Relaxed surfaces of DyNiSb2 (P4/nmm)

Miller indices refer to the conventional cell with roughly a = 4.3 Å, c = 9.4 Å. A slab's termination, or an adsorbate's site, needn't be the most stable one. Unless it was free, the lattice is the bulk crystal's, which may come from another functional.

A (001) slab (4 Dy, 4 Ni and 8 Sb atoms), relaxed in r2SCAN with the first 7 atoms held:
16
Lattice="4.3309 0 0 0 4.3309 0 0 0 31.6813" pbc="T T F"
Dy 3.248 3.248 12.151
Sb 3.248 1.083 14.611
Sb 1.083 3.248 14.611
Dy 1.083 1.083 17.07
Sb 3.248 3.248 18.009
Ni 3.248 1.083 19.311
Ni 1.083 3.248 19.311
Dy 1.083 1.083 8.067
Sb 3.248 3.248 8.42
Ni 3.248 1.083 9.882
Ni 1.083 3.248 9.882
Sb 1.083 1.083 11.289
Sb 1.083 1.083 20.63
Dy 3.248 3.248 21.542
Sb 3.248 1.083 24.038
Sb 1.083 3.248 24.038

A (001) slab (8 Dy, 8 Ni and 16 Sb atoms), relaxed in r2SCAN:
32
Lattice="4.3309 0 0 0 8.6618 0 0 0 34.1409" pbc="T T F"
Sb 3.248 3.542 7.508
Sb 1.083 5.362 7.853
Dy 1.083 3.268 10.238
Dy 1.083 7.398 10.379
Sb 3.248 0.95 10.83
Sb 3.248 5.312 11.147
Ni 1.083 1.117 12.231
Ni 3.248 3.006 12.31
Ni 3.248 7.532 12.381
Ni 1.083 5.487 12.471
Sb 1.083 3.242 13.644
Sb 1.083 7.656 13.709
Dy 3.248 1.097 14.587
Dy 3.248 5.406 14.612
Sb 1.083 1.083 17.065
Sb 3.248 3.248 17.076
Sb 1.083 5.41 17.079
Sb 3.248 7.583 17.062
Dy 1.083 7.587 19.529
Dy 1.083 3.234 19.554
Sb 3.248 5.337 20.432
Sb 3.248 1.089 20.497
Ni 3.248 7.505 21.669
Ni 1.083 1.325 21.831
Ni 1.083 5.461 21.76
Ni 3.248 3.214 21.91
Sb 1.083 7.681 22.994
Sb 1.083 3.381 23.311
Dy 3.248 5.594 23.762
Dy 3.248 1.063 23.903
Sb 3.248 7.63 26.288
Sb 1.083 0.788 26.633

A (101) slab (6 Dy, 6 Ni and 12 Sb atoms), relaxed in r2SCAN:
24
Lattice="4.3309 0 0 0 10.3501 0 0 0 26.2632" pbc="T T F"
Sb 1.083 7.319 7.514
Sb 1.083 2.765 8.088
Ni 3.248 7.92 8.513
Dy 3.248 5.238 9.242
Dy 1.083 10.06 9.28
Sb 3.248 2.089 9.96
Ni 1.083 7.249 10.073
Sb 3.248 8.365 10.91
Sb 1.083 5.127 11.503
Sb 1.083 1.076 12.164
Ni 3.248 6.227 12.268
Dy 3.248 3.363 13.058
Dy 1.083 8.276 13.205
Ni 1.083 5.412 13.995
Sb 3.248 0.213 14.099
Sb 3.248 6.512 14.76
Sb 1.083 3.274 15.353
Ni 3.248 4.39 16.19
Sb 1.083 9.55 16.303
Dy 3.248 1.579 16.983
Dy 1.083 6.401 17.021
Ni 1.083 3.719 17.75
Sb 3.248 8.874 18.175
Sb 3.248 4.32 18.749

A (102) slab (8 Dy, 8 Ni and 16 Sb atoms), relaxed in r2SCAN:
32
Lattice="4.3309 0 0 0 12.7826 0 0 0 28.2515" pbc="T T F"
Sb 1.083 5.499 7.654
Sb 3.248 0.002 8.568
Dy 3.248 3.244 8.834
Ni 3.248 5.942 8.828
Sb 1.083 11.162 9.686
Ni 1.083 4.78 10.139
Dy 1.083 7.686 10.055
Sb 1.083 2.292 10.801
Sb 3.248 5.648 11.249
Sb 3.248 9.644 11.607
Dy 3.248 0.098 11.747
Ni 3.248 3.179 11.858
Sb 1.083 8.232 13.201
Ni 1.083 1.871 13.254
Dy 1.083 4.879 13.351
Sb 1.083 12.205 13.949
Sb 3.248 2.665 14.303
Dy 3.248 9.991 14.9
Ni 3.248 0.217 14.998
Sb 3.248 6.638 15.05
Ni 1.083 11.691 16.394
Dy 1.083 1.989 16.505
Sb 1.083 5.226 16.644
Sb 1.083 9.222 17.003
Sb 3.248 12.578 17.451
Ni 3.248 10.09 18.112
Dy 3.248 7.184 18.196
Sb 3.248 3.708 18.566
Ni 1.083 8.928 19.424
Dy 1.083 11.626 19.417
Sb 1.083 2.085 19.683
Sb 3.248 9.371 20.597

A (201) slab (10 Dy, 10 Ni and 20 Sb atoms), relaxed in r2SCAN:
40
Lattice="4.3309 0 0 0 19.2933 0 0 0 26.4754" pbc="T T F"
Sb 1.083 7.89 7.437
Ni 3.248 8.713 8.304
Dy 1.083 10.917 8.64
Sb 3.248 13.35 8.803
Sb 1.083 3.708 8.904
Dy 3.248 6.235 9.559
Sb 1.083 17.279 9.557
Ni 1.083 8.403 9.949
Ni 3.248 18.079 10.47
Sb 3.248 9.655 10.561
Dy 1.083 0.993 10.747
Sb 3.248 3.386 10.928
Sb 1.083 13.015 10.913
Dy 3.248 15.416 11.365
Sb 1.083 6.64 11.818
Ni 1.083 17.677 12.082
Ni 3.248 7.865 12.334
Sb 3.248 18.936 12.737
Dy 1.083 10.218 12.768
Sb 3.248 12.593 13.179
Sb 1.083 2.812 13.296
Dy 3.248 5.186 13.707
Sb 1.083 15.762 13.738
Ni 1.083 7.54 14.141
Ni 3.248 17.021 14.394
Sb 3.248 8.764 14.658
Dy 1.083 19.282 15.11
Sb 1.083 12.018 15.547
Sb 3.248 2.389 15.563
Dy 3.248 14.412 15.729
Sb 1.083 5.749 15.914
Ni 1.083 16.619 16.006
Ni 3.248 7.001 16.526
Dy 1.083 9.169 16.916
Sb 3.248 17.419 16.918
Sb 3.248 11.696 17.572
Sb 1.083 2.055 17.672
Dy 3.248 4.488 17.835
Ni 1.083 6.691 18.172
Sb 3.248 7.514 19.038
